Relaxed structures from a DFT study of an adlayer of Cp on Si-terminated CoSi2(111)

They can include metastable forms and reference structures, such as a clean host or a free molecule. Learned potentials proposed many of the starting structures, and made any amorphous part.

A slab (C10Co36H10Si72), relaxed in rev-vdW-DF2 with the first 54 atoms held:
128
Lattice="11.3475 0 0 -5.6737 9.8272 0 0 0 30" pbc="T T F"
Si 0 2.184 6
Si 3.783 2.184 6
Si 7.565 2.184 6
Si -1.891 5.46 6
Si 1.891 5.46 6
Si 5.674 5.46 6
Si -3.782 8.735 6
Si 0 8.735 6
Si 3.783 8.735 6
Co 1.891 1.092 6.772
Co 5.674 1.092 6.772
Co 9.456 1.092 6.772
Co 0 4.368 6.772
Co 3.783 4.368 6.772
Co 7.565 4.368 6.772
Co -1.891 7.643 6.772
Co 1.891 7.643 6.772
Co 5.674 7.643 6.772
Si 0 0 7.544
Si 3.783 0 7.544
Si 7.565 0 7.544
Si -1.891 3.276 7.544
Si 1.891 3.276 7.544
Si 5.674 3.276 7.544
Si -3.783 6.552 7.544
Si 0 6.552 7.544
Si 3.783 6.552 7.544
Si 1.891 1.092 9.088
Si 5.674 1.092 9.088
Si 9.456 1.092 9.088
Si 0 4.368 9.088
Si 3.783 4.368 9.088
Si 7.565 4.368 9.088
Si -1.891 7.643 9.088
Si 1.891 7.643 9.088
Si 5.674 7.643 9.088
Co 0 0 9.861
Co 3.783 0 9.861
Co 7.565 0 9.861
Co -1.891 3.276 9.861
Co 1.891 3.276 9.861
Co 5.674 3.276 9.861
Co -3.783 6.552 9.861
Co 0 6.552 9.861
Co 3.783 6.552 9.861
Si 0 2.184 10.633
Si 3.783 2.184 10.633
Si 7.565 2.184 10.633
Si -1.891 5.46 10.633
Si 1.891 5.46 10.633
Si 5.674 5.46 10.633
Si -3.782 8.735 10.633
Si 0 8.735 10.633
Si 3.783 8.735 10.633
Si 3.797 0.012 12.189
Si -1.879 3.261 12.171
Si 1.891 3.254 12.191
Si 5.698 3.262 12.182
Si 0.042 6.519 12.182
Si 7.56 6.524 12.185
Si 3.801 6.568 12.187
Si -5.663 9.819 12.18
Si 1.901 9.821 12.178
Co -1.87 5.449 12.913
Co -3.768 8.719 12.913
Co 0.011 8.706 12.91
Co -0.016 2.159 12.979
Co 3.796 2.206 12.983
Co 7.596 2.166 12.973
Co 1.946 5.438 12.956
Co 5.654 5.442 12.963
Co 3.789 8.761 12.958
Si 1.896 1.081 13.677
Si 5.689 1.077 13.655
Si 0.014 4.363 13.665
Si 7.576 4.365 13.658
Si -1.889 7.633 13.679
Si 1.903 7.637 13.694
Si 5.68 7.642 13.693
Si 9.459 1.094 13.792
Si 3.802 4.362 13.812
Si -1.876 5.49 15.21
Si -3.751 8.725 15.208
Si -0.022 8.703 15.192
Si 3.784 8.788 15.249
Si -0.073 2.171 15.302
Si 3.796 2.22 15.315
Si 7.625 2.169 15.293
Si 1.93 5.45 15.258
Si 5.659 5.439 15.285
Co 5.671 1.071 15.918
Co 0.027 4.388 15.938
Co 7.585 4.382 15.918
Co 1.876 1.1 15.96
Co -1.885 7.648 16.006
Co 1.887 7.627 16.005
Co 5.682 7.657 15.989
Co 9.43 1.083 16.321
Co 3.796 4.394 16.325
Si 3.774 0.005 16.64
Si 1.835 3.254 16.614
Si -3.778 6.554 16.637
Si 3.792 6.678 16.611
Si -5.618 9.792 16.64
Si 1.77 9.757 16.59
Si 5.791 3.222 16.709
Si -1.879 3.414 16.736
Si -0.011 6.55 16.671
C 8.932 1.649 18.302
C 4.506 4.518 18.303
C 9.99 0.68 18.498
H 7.883 1.423 18.517
C 3.162 4.007 18.505
C 5.468 3.411 18.645
H 4.787 5.542 18.565
C 9.474 3 18.671
H 4.094 9.458 18.712
H 2.342 4.687 18.757
C -0.247 1.398 19.128
C 3.306 2.676 19.101
C 4.623 2.337 19.179
C -0.539 2.727 19.217
H 6.393 3.675 19.171
H 8.826 3.71 19.197
H 0.683 0.918 19.431
H 2.474 2.033 19.375
H 5.009 1.375 19.519
H 0.126 3.505 19.593

A slab (C15Co36H15Si72), relaxed in rev-vdW-DF2 with the first 54 atoms held:
138
Lattice="11.3475 0 0 -5.6737 9.8272 0 0 0 30" pbc="T T F"
Si 0 2.184 6
Si 3.783 2.184 6
Si 7.565 2.184 6
Si -1.891 5.46 6
Si 1.891 5.46 6
Si 5.674 5.46 6
Si -3.782 8.735 6
Si 0 8.735 6
Si 3.783 8.735 6
Co 1.891 1.092 6.772
Co 5.674 1.092 6.772
Co 9.456 1.092 6.772
Co 0 4.368 6.772
Co 3.783 4.368 6.772
Co 7.565 4.368 6.772
Co -1.891 7.643 6.772
Co 1.891 7.643 6.772
Co 5.674 7.643 6.772
Si 0 0 7.544
Si 3.783 0 7.544
Si 7.565 0 7.544
Si -1.891 3.276 7.544
Si 1.891 3.276 7.544
Si 5.674 3.276 7.544
Si -3.783 6.552 7.544
Si 0 6.552 7.544
Si 3.783 6.552 7.544
Si 1.891 1.092 9.088
Si 5.674 1.092 9.088
Si 9.456 1.092 9.088
Si 0 4.368 9.088
Si 3.783 4.368 9.088
Si 7.565 4.368 9.088
Si -1.891 7.643 9.088
Si 1.891 7.643 9.088
Si 5.674 7.643 9.088
Co 0 0 9.861
Co 3.783 0 9.861
Co 7.565 0 9.861
Co -1.891 3.276 9.861
Co 1.891 3.276 9.861
Co 5.674 3.276 9.861
Co -3.783 6.552 9.861
Co 0 6.552 9.861
Co 3.783 6.552 9.861
Si 0 2.184 10.633
Si 3.783 2.184 10.633
Si 7.565 2.184 10.633
Si -1.891 5.46 10.633
Si 1.891 5.46 10.633
Si 5.674 5.46 10.633
Si -3.782 8.735 10.633
Si 0 8.735 10.633
Si 3.783 8.735 10.633
Si -1.856 3.264 12.174
Si 1.924 3.268 12.176
Si 5.701 3.26 12.191
Si -3.75 6.543 12.176
Si 0.027 6.536 12.191
Si 3.817 6.539 12.174
Si -5.646 9.812 12.191
Si -1.857 9.815 12.174
Si 1.924 9.819 12.176
Co 0.037 2.174 12.948
Co 7.598 2.182 12.947
Co 1.924 5.458 12.948
Co 5.71 5.45 12.948
Co -3.75 8.733 12.948
Co 0.036 8.726 12.948
Co 3.802 2.168 12.964
Co -1.872 5.444 12.964
Co 3.802 8.719 12.964
Si 1.907 1.081 13.717
Si 5.7 1.084 13.657
Si 9.479 1.089 13.655
Si 0.026 4.36 13.657
Si 3.805 4.365 13.656
Si 7.581 4.357 13.717
Si -1.869 7.641 13.655
Si 1.907 7.633 13.717
Si 5.7 7.636 13.658
Si 3.725 2.128 15.293
Si 0.054 2.177 15.275
Si 7.603 2.205 15.274
Si -1.95 5.405 15.293
Si 1.927 5.48 15.274
Si 5.726 5.453 15.276
Si 0.053 8.73 15.275
Si 3.724 8.68 15.293
Si -3.746 8.754 15.274
Co 5.696 1.087 15.924
Co 9.475 1.087 15.92
Co 0.02 4.362 15.925
Co 3.799 4.362 15.922
Co -1.873 7.639 15.921
Co 5.694 7.637 15.926
Co 1.859 1.056 16.114
Co 7.531 4.335 16.114
Co 1.857 7.61 16.114
Si 5.616 3.234 16.543
Si -0.058 6.51 16.543
Si 5.616 9.785 16.543
Si 7.58 0.057 16.737
Si -1.831 3.241 16.737
Si 1.903 3.33 16.738
Si 3.842 6.517 16.738
Si -3.768 6.608 16.738
Si -1.829 9.794 16.738
C 1.873 1.067 18.205
C 7.54 4.352 18.205
C 1.865 7.63 18.205
C 3.221 0.422 18.56
C 1.983 2.558 18.558
C 8.883 3.695 18.558
C 7.665 5.842 18.56
C 3.207 6.972 18.559
C 1.991 9.12 18.559
H 1.028 0.577 18.715
H 6.69 3.871 18.715
H 1.014 7.15 18.715
H 8.812 2.762 19.141
H 1.144 2.967 19.145
H 3.136 6.04 19.142
H -2.515 9.318 19.148
H 1.157 9.536 19.149
C 4 1.518 19.184
C 3.32 2.689 19.184
C -1.676 4.782 19.185
C -2.343 5.96 19.184
H 6.831 6.257 19.15
C 3.996 8.059 19.185
C 3.33 9.238 19.183
H 9.41 0.355 19.552
H 5.019 1.391 19.554
H 3.716 3.638 19.554
H -0.658 4.644 19.555
H -1.938 6.905 19.553
H 5.014 7.92 19.556

A slab (C15Co36H15Si72), relaxed in rev-vdW-DF2 with the first 54 atoms held:
138
Lattice="11.3475 0 0 -5.6737 9.8272 0 0 0 30" pbc="T T F"
Si 0 2.184 6
Si 3.783 2.184 6
Si 7.565 2.184 6
Si -1.891 5.46 6
Si 1.891 5.46 6
Si 5.674 5.46 6
Si -3.782 8.735 6
Si 0 8.735 6
Si 3.783 8.735 6
Co 1.891 1.092 6.772
Co 5.674 1.092 6.772
Co 9.456 1.092 6.772
Co 0 4.368 6.772
Co 3.783 4.368 6.772
Co 7.565 4.368 6.772
Co -1.891 7.643 6.772
Co 1.891 7.643 6.772
Co 5.674 7.643 6.772
Si 0 0 7.544
Si 3.783 0 7.544
Si 7.565 0 7.544
Si -1.891 3.276 7.544
Si 1.891 3.276 7.544
Si 5.674 3.276 7.544
Si -3.783 6.552 7.544
Si 0 6.552 7.544
Si 3.783 6.552 7.544
Si 1.891 1.092 9.088
Si 5.674 1.092 9.088
Si 9.456 1.092 9.088
Si 0 4.368 9.088
Si 3.783 4.368 9.088
Si 7.565 4.368 9.088
Si -1.891 7.643 9.088
Si 1.891 7.643 9.088
Si 5.674 7.643 9.088
Co 0 0 9.861
Co 3.783 0 9.861
Co 7.565 0 9.861
Co -1.891 3.276 9.861
Co 1.891 3.276 9.861
Co 5.674 3.276 9.861
Co -3.783 6.552 9.861
Co 0 6.552 9.861
Co 3.783 6.552 9.861
Si 0 2.184 10.633
Si 3.783 2.184 10.633
Si 7.565 2.184 10.633
Si -1.891 5.46 10.633
Si 1.891 5.46 10.633
Si 5.674 5.46 10.633
Si -3.782 8.735 10.633
Si 0 8.735 10.633
Si 3.783 8.735 10.633
Si 5.681 3.306 12.148
Si -1.927 9.787 12.139
Si -1.884 3.279 12.208
Si 1.862 3.284 12.172
Si -3.758 6.541 12.188
Si 0.008 6.542 12.169
Si 3.803 6.554 12.174
Si -5.65 9.805 12.196
Si 1.923 9.793 12.161
Co 3.728 2.188 12.88
Co 1.895 5.461 12.934
Co 0.011 2.163 12.957
Co 7.553 2.159 12.999
Co 5.688 5.447 12.987
Co -1.868 5.489 13.032
Co -3.755 8.716 12.976
Co -0.026 8.71 12.967
Co 3.792 8.736 12.991
Si 5.602 1.089 13.319
Si 3.776 4.363 13.622
Si 1.886 7.636 13.638
Si 1.907 1.079 13.726
Si 9.48 1.087 13.722
Si 0.019 4.354 13.681
Si 7.583 4.373 13.687
Si 5.689 7.639 13.673
Si -1.881 7.661 13.821
Si 3.846 2.202 15.173
Si 0.115 2.147 15.278
Si 7.767 2.27 15.328
Si 1.979 5.482 15.254
Si 5.717 5.469 15.33
Si -3.708 8.746 15.279
Si 0.008 8.701 15.311
Co 5.87 1.151 15.426
Si -1.784 5.57 15.375
Si 3.841 8.747 15.355
Co 3.838 4.361 15.886
Co 1.927 7.666 15.887
Co 5.757 7.665 15.939
Co 9.559 1.098 16.049
Co 0.093 4.356 15.959
Co 7.664 4.436 15.978
Co 2.062 1.052 16.08
Co -1.834 7.816 16.384
Si 5.743 3.208 16.562
Si 1.966 3.271 16.618
Si 0.093 0.023 16.702
Si 7.54 0.054 16.665
Si -1.786 3.295 16.657
Si -3.763 6.577 16.653
Si 3.837 6.571 16.716
Si 4.155 0.296 16.759
Si 0.155 6.519 16.752
C 5.177 0.938 18.304
C 6.623 0.343 18.425
C 5.419 2.469 18.375
C -1.356 7.758 18.362
C -2.695 7.145 18.452
C 3.739 6.503 18.693
C -0.34 6.684 18.663
H 4.556 3.005 18.796
H 2.833 5.888 18.837
H -3.508 7.779 18.826
H -1.215 8.712 18.861
H 0.95 9.188 18.922
C -2.471 5.797 19.015
H 2.892 8.593 19.002
H 5.323 4.928 19.127
C -1.141 5.537 19.123
H 4.643 0.689 19.246
C 7.349 1.396 19.185
C 6.677 2.566 19.169
H 8.073 5.097 19.23
C 3.683 7.885 19.225
C 4.982 5.947 19.279
H 0.538 6.96 19.263
H -0.708 4.588 19.442
H 8.331 1.24 19.636
H 7.025 3.486 19.637
C 5.596 6.914 20.02
C 4.798 8.122 19.975
H 5.054 9.063 20.462
H 6.531 6.803 20.569

A slab (C15Co36H15Si72), relaxed in rev-vdW-DF2 with the first 54 atoms held:
138
Lattice="11.3475 0 0 -5.6737 9.8272 0 0 0 30" pbc="T T F"
Si 0 2.184 6
Si 3.783 2.184 6
Si 7.565 2.184 6
Si -1.891 5.46 6
Si 1.891 5.46 6
Si 5.674 5.46 6
Si -3.782 8.735 6
Si 0 8.735 6
Si 3.783 8.735 6
Co 1.891 1.092 6.772
Co 5.674 1.092 6.772
Co 9.456 1.092 6.772
Co 0 4.368 6.772
Co 3.783 4.368 6.772
Co 7.565 4.368 6.772
Co -1.891 7.643 6.772
Co 1.891 7.643 6.772
Co 5.674 7.643 6.772
Si 0 0 7.544
Si 3.783 0 7.544
Si 7.565 0 7.544
Si -1.891 3.276 7.544
Si 1.891 3.276 7.544
Si 5.674 3.276 7.544
Si -3.783 6.552 7.544
Si 0 6.552 7.544
Si 3.783 6.552 7.544
Si 1.891 1.092 9.088
Si 5.674 1.092 9.088
Si 9.456 1.092 9.088
Si 0 4.368 9.088
Si 3.783 4.368 9.088
Si 7.565 4.368 9.088
Si -1.891 7.643 9.088
Si 1.891 7.643 9.088
Si 5.674 7.643 9.088
Co 0 0 9.861
Co 3.783 0 9.861
Co 7.565 0 9.861
Co -1.891 3.276 9.861
Co 1.891 3.276 9.861
Co 5.674 3.276 9.861
Co -3.783 6.552 9.861
Co 0 6.552 9.861
Co 3.783 6.552 9.861
Si 0 2.184 10.633
Si 3.783 2.184 10.633
Si 7.565 2.184 10.633
Si -1.891 5.46 10.633
Si 1.891 5.46 10.633
Si 5.674 5.46 10.633
Si -3.782 8.735 10.633
Si 0 8.735 10.633
Si 3.783 8.735 10.633
Si 0.023 0.004 12.18
Si -1.872 3.258 12.186
Si 1.918 3.261 12.172
Si 5.698 3.273 12.167
Si -3.739 6.533 12.176
Si 0.029 6.545 12.187
Si 3.791 6.532 12.191
Si -1.87 9.814 12.187
Si 1.919 9.816 12.17
Co 3.81 2.177 12.938
Co 7.572 2.168 12.949
Co 5.703 5.462 12.937
Co -3.764 8.718 12.948
Co 0.028 8.732 12.932
Co 3.805 8.724 12.947
Co 0.023 2.205 12.983
Co -1.836 5.435 12.965
Co 1.884 5.433 12.983
Si 1.911 1.085 13.653
Si 5.684 1.082 13.703
Si 9.469 1.087 13.652
Si 3.809 4.358 13.65
Si 7.581 4.36 13.65
Si -1.872 7.637 13.671
Si 1.908 7.642 13.68
Si 5.687 7.641 13.705
Si 0.016 4.356 13.808
Si 0.032 8.774 15.236
Si 7.501 2.14 15.269
Si 0.038 2.233 15.314
Si 3.848 2.182 15.254
Si -1.835 5.445 15.276
Si 1.858 5.403 15.302
Si 5.712 5.49 15.257
Si -3.839 8.69 15.277
Si 3.818 8.732 15.272
Co 1.917 1.094 15.912
Co 9.478 1.098 15.912
Co 3.815 4.377 15.914
Co 7.584 4.386 15.917
Co -1.871 7.641 15.95
Co 1.889 7.632 15.967
Co 5.643 1.056 16.102
Co 5.637 7.619 16.085
Co 0.006 4.359 16.353
Si 9.349 3.222 16.55
Si 3.74 6.522 16.566
Si -0.006 6.63 16.624
Si -1.947 9.795 16.561
Si 0.018 0.058 16.716
Si 2.023 3.208 16.74
Si 5.698 3.342 16.73
Si -3.728 6.537 16.744
Si 1.961 9.805 16.737
C 5.649 1.065 18.191
C 5.577 7.605 18.172
C 0.271 3.643 18.338
C 5.76 2.559 18.544
H -0.451 2.847 18.537
C -0.022 5.043 18.539
C 6.914 6.946 18.547
C 5.698 9.098 18.532
C 7.002 0.424 18.553
H 4.811 0.578 18.718
C 1.717 3.426 18.685
H 4.726 7.131 18.695
H -1.036 5.391 18.76
H 4.911 2.968 19.118
C 1.173 5.644 19.135
H 6.829 6 19.107
H 1.263 9.315 19.131
H 4.842 9.511 19.091
C 7.765 1.518 19.2
H 2.002 2.508 19.21
C 7.084 2.687 19.196
C 2.169 4.718 19.213
C -3.671 8.022 19.224
C -4.336 9.199 19.215
H 1.26 6.695 19.409
H 1.729 0.308 19.619
H 8.776 1.387 19.593
H 7.472 3.633 19.581
H 3.186 4.909 19.556
H -2.666 7.877 19.626

A slab (C15Co36H15Si72), relaxed in rev-vdW-DF2 with the first 54 atoms held:
138
Lattice="11.3475 0 0 -5.6737 9.8272 0 0 0 30" pbc="T T F"
Si 0 2.184 6
Si 3.783 2.184 6
Si 7.565 2.184 6
Si -1.891 5.46 6
Si 1.891 5.46 6
Si 5.674 5.46 6
Si -3.782 8.735 6
Si 0 8.735 6
Si 3.783 8.735 6
Co 1.891 1.092 6.772
Co 5.674 1.092 6.772
Co 9.456 1.092 6.772
Co 0 4.368 6.772
Co 3.783 4.368 6.772
Co 7.565 4.368 6.772
Co -1.891 7.643 6.772
Co 1.891 7.643 6.772
Co 5.674 7.643 6.772
Si 0 0 7.544
Si 3.783 0 7.544
Si 7.565 0 7.544
Si -1.891 3.276 7.544
Si 1.891 3.276 7.544
Si 5.674 3.276 7.544
Si -3.783 6.552 7.544
Si 0 6.552 7.544
Si 3.783 6.552 7.544
Si 1.891 1.092 9.088
Si 5.674 1.092 9.088
Si 9.456 1.092 9.088
Si 0 4.368 9.088
Si 3.783 4.368 9.088
Si 7.565 4.368 9.088
Si -1.891 7.643 9.088
Si 1.891 7.643 9.088
Si 5.674 7.643 9.088
Co 0 0 9.861
Co 3.783 0 9.861
Co 7.565 0 9.861
Co -1.891 3.276 9.861
Co 1.891 3.276 9.861
Co 5.674 3.276 9.861
Co -3.783 6.552 9.861
Co 0 6.552 9.861
Co 3.783 6.552 9.861
Si 0 2.184 10.633
Si 3.783 2.184 10.633
Si 7.565 2.184 10.633
Si -1.891 5.46 10.633
Si 1.891 5.46 10.633
Si 5.674 5.46 10.633
Si -3.782 8.735 10.633
Si 0 8.735 10.633
Si 3.783 8.735 10.633
Si 3.795 0.007 12.194
Si -1.87 3.283 12.172
Si 1.91 3.265 12.186
Si 5.692 3.267 12.167
Si -3.776 6.539 12.177
Si 0.041 6.525 12.184
Si 3.808 6.549 12.174
Si -5.64 9.813 12.178
Si 1.883 9.804 12.178
Co 0.015 2.174 12.94
Co 7.579 2.167 12.918
Co 3.786 8.735 12.917
Co 3.803 2.208 12.974
Co 1.946 5.446 12.953
Co 5.667 5.438 12.972
Co -1.865 5.483 12.965
Co -3.742 8.714 12.995
Co -0.009 8.698 12.952
Si 7.582 4.356 13.622
Si 5.676 7.639 13.645
Si 1.903 1.094 13.686
Si 5.686 1.081 13.665
Si 9.468 1.093 13.674
Si 0.018 4.359 13.673
Si 1.906 7.638 13.7
Si 3.798 4.359 13.787
Si -1.884 7.632 13.808
Si 7.588 2.18 15.219
Si 1.946 5.434 15.24
Si -0.037 8.706 15.243
Si 3.798 8.776 15.198
Si -0.059 2.129 15.265
Si 3.804 2.248 15.299
Si 5.629 5.417 15.291
Si -1.893 5.498 15.293
Si -3.729 8.696 15.335
Co 5.676 1.067 15.94
Co 0.018 4.356 15.946
Co 7.563 4.367 15.865
Co 5.671 7.652 15.902
Co 1.903 1.092 15.963
Co 9.4 1.064 16.022
Co 1.892 7.667 16.021
Co 3.782 4.396 16.322
Co -1.849 7.621 16.326
Si 7.524 0.008 16.63
Si 3.793 0.07 16.625
Si 1.822 3.236 16.627
Si 0.12 6.469 16.595
Si 3.794 6.688 16.574
Si 5.795 3.21 16.731
Si -1.895 3.325 16.684
Si 7.468 6.483 16.699
Si -5.638 9.804 16.737
C 9.113 0.983 18.087
C 4.485 4.595 18.285
C -2.068 6.879 18.286
C 10.439 0.304 18.474
C 9.262 2.475 18.462
C 3.14 4.092 18.491
H 4.758 5.625 18.544
H -1.332 6.098 18.505
C -1.803 8.284 18.506
C -3.506 6.623 18.639
H 8.283 0.533 18.677
C 5.446 3.494 18.651
H 2.313 4.773 18.716
H -0.795 8.646 18.727
H 8.371 2.913 18.939
H 4.633 9.135 18.922
C 3.281 2.783 19.134
C -3.003 8.842 19.134
C 4.596 2.441 19.225
H 6.363 3.766 19.189
H 7.591 5.687 19.151
C -3.974 7.89 19.215
C -0.223 1.316 19.308
C -0.855 2.512 19.286
H 2.577 0.053 19.441
H 2.434 2.171 19.43
H 4.983 1.492 19.599
H 6.365 8.04 19.599
H 0.708 1.113 19.836
H -0.491 3.422 19.769

A slab (C20Co36H20Si72), relaxed in rev-vdW-DF2 with the first 54 atoms held:
148
Lattice="11.3475 0 0 -5.6737 9.8272 0 0 0 30" pbc="T T F"
Si 0 2.184 6
Si 3.783 2.184 6
Si 7.565 2.184 6
Si -1.891 5.46 6
Si 1.891 5.46 6
Si 5.674 5.46 6
Si -3.782 8.735 6
Si 0 8.735 6
Si 3.783 8.735 6
Co 1.891 1.092 6.772
Co 5.674 1.092 6.772
Co 9.456 1.092 6.772
Co 0 4.368 6.772
Co 3.783 4.368 6.772
Co 7.565 4.368 6.772
Co -1.891 7.643 6.772
Co 1.891 7.643 6.772
Co 5.674 7.643 6.772
Si 0 0 7.544
Si 3.783 0 7.544
Si 7.565 0 7.544
Si -1.891 3.276 7.544
Si 1.891 3.276 7.544
Si 5.674 3.276 7.544
Si -3.783 6.552 7.544
Si 0 6.552 7.544
Si 3.783 6.552 7.544
Si 1.891 1.092 9.088
Si 5.674 1.092 9.088
Si 9.456 1.092 9.088
Si 0 4.368 9.088
Si 3.783 4.368 9.088
Si 7.565 4.368 9.088
Si -1.891 7.643 9.088
Si 1.891 7.643 9.088
Si 5.674 7.643 9.088
Co 0 0 9.861
Co 3.783 0 9.861
Co 7.565 0 9.861
Co -1.891 3.276 9.861
Co 1.891 3.276 9.861
Co 5.674 3.276 9.861
Co -3.783 6.552 9.861
Co 0 6.552 9.861
Co 3.783 6.552 9.861
Si 0 2.184 10.633
Si 3.783 2.184 10.633
Si 7.565 2.184 10.633
Si -1.891 5.46 10.633
Si 1.891 5.46 10.633
Si 5.674 5.46 10.633
Si -3.782 8.735 10.633
Si 0 8.735 10.633
Si 3.783 8.735 10.633
Si 5.67 3.283 12.132
Si 1.923 9.804 12.133
Si -1.863 3.275 12.216
Si 1.849 3.252 12.163
Si -0.031 6.501 12.162
Si 3.785 6.546 12.152
Si -3.761 6.565 12.198
Si -1.972 9.75 12.153
Si -5.646 9.816 12.19
Co 3.724 2.145 12.881
Co 1.869 5.434 12.905
Co -0.02 8.68 12.862
Co 7.534 2.159 12.996
Co 5.648 5.425 12.999
Co 3.761 8.722 13.004
Co 0.036 2.151 13.084
Co -1.89 5.48 13.111
Co -3.797 8.733 13.171
Si 5.602 1.029 13.289
Si 3.744 4.327 13.536
Si 9.454 1.079 13.64
Si 7.553 4.364 13.617
Si 1.858 7.616 13.56
Si 5.638 7.611 13.609
Si 0.027 4.369 13.721
Si -1.829 7.699 13.814
Si 1.961 1.11 13.853
Si 4.014 2.291 15.17
Si 2.178 5.628 15.194
Si 0.25 8.878 15.164
Co 6.087 1.341 15.333
Si 7.966 2.43 15.282
Si 5.984 5.651 15.35
Si 0.343 2.284 15.423
Si 4.048 8.88 15.352
Si -1.542 5.756 15.451
Si -3.414 8.945 15.481
Co 4.104 4.504 15.744
Co 2.144 7.803 15.793
Co 6.008 7.85 15.814
Co 9.742 1.245 15.909
Co 7.905 4.595 15.862
Co 0.341 4.507 15.989
Co -1.509 7.977 16.23
Co 2.292 1.253 16.377
Si 7.719 0.198 16.573
Si 5.981 3.35 16.554
Si -1.593 3.456 16.623
Si 2.27 3.511 16.555
Si 4.477 0.399 16.689
Si 4.072 6.709 16.652
Si 0.217 0.117 16.755
Si -3.512 6.728 16.782
Si 0.388 6.666 16.811
C 5.429 1.01 18.27
C -1.478 7.774 18.264
C 6.842 0.355 18.356
C 1.977 0.607 18.353
C 5.75 2.541 18.356
C 2.268 2.008 18.528
H 3.142 5.614 18.571
C 3.915 6.41 18.594
C -0.304 6.845 18.643
C -2.774 7.013 18.588
H -2.981 9.651 18.589
C 0.526 0.399 18.676
H 3.264 2.359 18.79
H 5.801 5.145 18.843
H -1.404 8.717 18.818
H 1.122 9.177 18.79
H 4.956 3.12 18.851
C 1.068 2.625 19.084
C 7.022 2.552 19.137
H 4.903 0.751 19.213
C 7.614 1.341 19.154
C 0.065 1.708 19.163
C 5.195 5.969 19.211
H -3.528 7.588 19.15
H 5.902 9.324 19.222
H 1.004 3.678 19.342
C -0.967 5.678 19.278
C -2.312 5.784 19.267
H 0.467 7.303 19.285
H 2.593 8.134 19.268
C 3.507 7.571 19.423
H -0.954 1.921 19.478
H 8.561 1.099 19.637
H 7.415 3.446 19.616
H -0.427 4.851 19.736
H 8.355 5.052 19.696
C 5.491 6.789 20.259
C 4.435 7.778 20.397
H 6.372 6.722 20.897
H 4.401 8.554 21.163

A slab (C20Co36H20Si72), relaxed in rev-vdW-DF2 with the first 54 atoms held:
148
Lattice="11.3475 0 0 -5.6737 9.8272 0 0 0 30" pbc="T T F"
Si 0 2.184 6
Si 3.783 2.184 6
Si 7.565 2.184 6
Si -1.891 5.46 6
Si 1.891 5.46 6
Si 5.674 5.46 6
Si -3.782 8.735 6
Si 0 8.735 6
Si 3.783 8.735 6
Co 1.891 1.092 6.772
Co 5.674 1.092 6.772
Co 9.456 1.092 6.772
Co 0 4.368 6.772
Co 3.783 4.368 6.772
Co 7.565 4.368 6.772
Co -1.891 7.643 6.772
Co 1.891 7.643 6.772
Co 5.674 7.643 6.772
Si 0 0 7.544
Si 3.783 0 7.544
Si 7.565 0 7.544
Si -1.891 3.276 7.544
Si 1.891 3.276 7.544
Si 5.674 3.276 7.544
Si -3.783 6.552 7.544
Si 0 6.552 7.544
Si 3.783 6.552 7.544
Si 1.891 1.092 9.088
Si 5.674 1.092 9.088
Si 9.456 1.092 9.088
Si 0 4.368 9.088
Si 3.783 4.368 9.088
Si 7.565 4.368 9.088
Si -1.891 7.643 9.088
Si 1.891 7.643 9.088
Si 5.674 7.643 9.088
Co 0 0 9.861
Co 3.783 0 9.861
Co 7.565 0 9.861
Co -1.891 3.276 9.861
Co 1.891 3.276 9.861
Co 5.674 3.276 9.861
Co -3.783 6.552 9.861
Co 0 6.552 9.861
Co 3.783 6.552 9.861
Si 0 2.184 10.633
Si 3.783 2.184 10.633
Si 7.565 2.184 10.633
Si -1.891 5.46 10.633
Si 1.891 5.46 10.633
Si 5.674 5.46 10.633
Si -3.782 8.735 10.633
Si 0 8.735 10.633
Si 3.783 8.735 10.633
Si 5.698 3.249 12.132
Si 3.795 6.566 12.126
Si 1.898 9.818 12.148
Si 0.021 0.009 12.189
Si 1.81 3.211 12.157
Si -1.847 3.266 12.204
Si -0.05 6.518 12.166
Si -3.743 6.559 12.215
Si -1.929 9.779 12.167
Co 1.852 5.44 12.848
Co 3.748 2.136 12.883
Co -0.027 8.71 12.899
Co 7.538 2.159 13.012
Co 5.659 5.431 12.986
Co 3.761 8.706 13.004
Co -1.856 5.432 13.145
Co -3.785 8.773 13.132
Co 0.015 2.154 13.201
Si 3.713 4.327 13.297
Si 5.633 1.064 13.528
Si 1.854 7.607 13.518
Si 9.429 1.064 13.603
Si 7.565 4.344 13.602
Si 5.661 7.631 13.603
Si -1.86 7.66 13.732
Si 0.108 4.386 13.815
Si 1.977 1.147 13.862
Si 2.221 5.616 15.146
Si 4.06 2.35 15.175
Si 0.358 8.917 15.179
Co 4.282 4.623 15.326
Si 6.16 5.707 15.268
Si 4.121 8.937 15.336
Si 7.967 2.39 15.355
Si 0.453 2.414 15.498
Si -1.372 5.64 15.464
Si -3.422 9.025 15.46
Co 6.039 1.326 15.724
Co 2.247 7.81 15.718
Co 9.884 1.315 15.792
Co 8.016 4.583 15.828
Co 6.041 7.86 15.838
Co -1.511 7.893 15.994
Co 0.564 4.545 16.219
Co 2.317 1.386 16.414
Si 4.12 6.631 16.545
Si 4.286 0.241 16.587
Si 7.903 0.196 16.628
Si 5.972 3.535 16.555
Si -3.404 6.75 16.607
Si 2.677 3.723 16.706
Si 0.283 0.154 16.758
Si -1.52 3.469 16.788
Si 0.417 6.854 16.769
C 0.423 4.687 18.246
C 5.163 3.763 18.346
C 3.682 4.278 18.277
C 3.85 5.835 18.347
C 1.529 1.429 18.38
C 7.908 0.006 18.592
C 2.893 1.022 18.58
H 1.179 2.437 18.578
C -0.903 3.989 18.595
C 0.259 6.175 18.607
C 0.643 0.251 18.688
H 2.961 9.007 18.704
H 3.684 1.724 18.833
H 5.264 2.786 18.84
H 1.264 4.26 18.806
H 2.986 6.339 18.802
H 0.299 8.671 18.901
H 9.26 1.755 19.102
C 5.842 4.854 19.101
C 5.111 5.986 19.118
C -2.817 9.496 19.12
H -0.774 3.086 19.213
H 3.202 3.969 19.23
H 1.068 6.589 19.232
C -4.099 9.048 19.178
C 0.895 9.539 19.164
H 11.067 0.424 19.255
C 8.312 1.259 19.274
C -1.702 5.045 19.259
C -1.075 6.239 19.258
H -1.928 8.934 19.386
H -4.393 8.048 19.485
H 6.823 4.732 19.552
H 5.396 6.922 19.596
H -2.682 4.863 19.694
H -1.487 7.14 19.709
C 6.231 0.7 20.043
C 7.316 1.661 20.111
H 5.304 0.763 20.613
H 7.321 2.554 20.738
